Relaxed point defects in La2Rh3Ga9 (C2/c)

Each is one defect in a periodic cell, named by the atoms that it adds and removes. Nearby atoms may have rearranged, and its site needn't be the most stable one. Unless it was free, the lattice is the bulk crystal's, which may come from another functional.

One Ga vacancy (Ga53La12Rh18), relaxed in r2SCAN:
83
Lattice="4.4258 0 -9.6976 -8.8382 0 -9.6707 -11.0578 11.4139 9.7111" pbc="T T T"
Ga -7.71 3.19 -15.07
Rh -5.551 1.841 -14.507
Ga -3.235 0.617 -13.841
Ga -1.102 0.931 -12.074
Ga -9.086 2.414 -12.079
Ga -6.37 2.424 -12.101
Ga -7.71 4.743 -12.118
Ga 1.05 0.601 -10.401
Ga -7.728 0.682 -10.382
Ga -5.558 4.412 -10.386
Ga -12.206 8.224 -10.384
Ga -9.936 4.442 -10.263
Ga -3.293 0.647 -10.24
Rh -1.089 1.945 -9.665
Rh -7.73 5.755 -9.687
Rh -5.544 1.916 -9.645
Rh -14.354 9.557 -9.648
Ga -7.801 3.207 -9.183
Ga -3.336 3.139 -8.982
Ga -9.95 6.905 -8.929
La 1.104 0.64 -7.27
Ga -1.958 1.394 -7.274
La -7.719 8.226 -7.264
La -7.721 0.724 -7.202
Ga -4.653 1.392 -7.224
Ga -9.939 2.892 -7.201
La -5.603 4.396 -7.214
Ga -11.331 5.215 -7.249
Ga -8.597 5.153 -7.225
La -12.174 8.254 -7.248
Ga -3.298 3.141 -5.556
Ga -9.948 6.92 -5.565
Ga -14.418 6.998 -5.549
Ga -16.555 10.721 -5.538
Ga -5.472 6.984 -5.409
Ga -12.135 10.776 -5.371
Rh -5.439 1.884 -4.789
Rh -1.088 1.893 -4.843
Rh -12.173 5.746 -4.834
Rh -3.288 5.677 -4.831
Rh -7.716 5.757 -4.845
Rh -14.361 9.502 -4.812
Rh -9.925 9.461 -4.816
Ga -9.913 4.409 -4.418
Ga -3.299 0.605 -4.277
Ga 1.1 0.677 -4.111
Ga -1.051 4.415 -4.125
Ga -5.531 4.489 -4.14
Ga -7.672 8.226 -4.114
Ga -12.161 8.284 -4.091
La -7.746 3.174 -2.528
La -3.307 3.168 -2.41
Ga -6.878 6.226 -2.394
Ga -4.178 6.206 -2.435
La -14.386 6.983 -2.396
La -9.927 6.963 -2.415
Ga -5.511 8.548 -2.403
Ga -13.524 10.038 -2.379
Ga -10.8 10.011 -2.403
La -16.559 10.789 -2.382
La -7.744 10.773 -2.386
Ga -5.538 4.476 -0.729
Ga -12.146 8.296 -0.717
Ga -7.713 8.228 -0.528
Rh -1.136 1.865 -0.018
Rh -7.752 5.665 0.007
Rh -3.334 5.717 -0.009
Rh -14.382 9.475 0.033
Rh -9.936 9.5 0.024
Ga -5.553 6.987 0.58
Ga -12.185 10.789 0.589
Ga -3.245 3.204 0.735
Ga -9.903 6.966 0.74
Ga -7.723 10.75 0.765
Ga -16.549 10.815 0.767
La -5.524 4.435 2.425
Ga -7.757 6.652 2.433
Ga -9.091 8.998 2.446
Ga -6.374 9.023 2.425
Ga -14.366 10.473 2.452
Ga -12.2 10.791 4.147
Rh -9.957 9.551 4.863
Ga -7.758 8.239 5.423
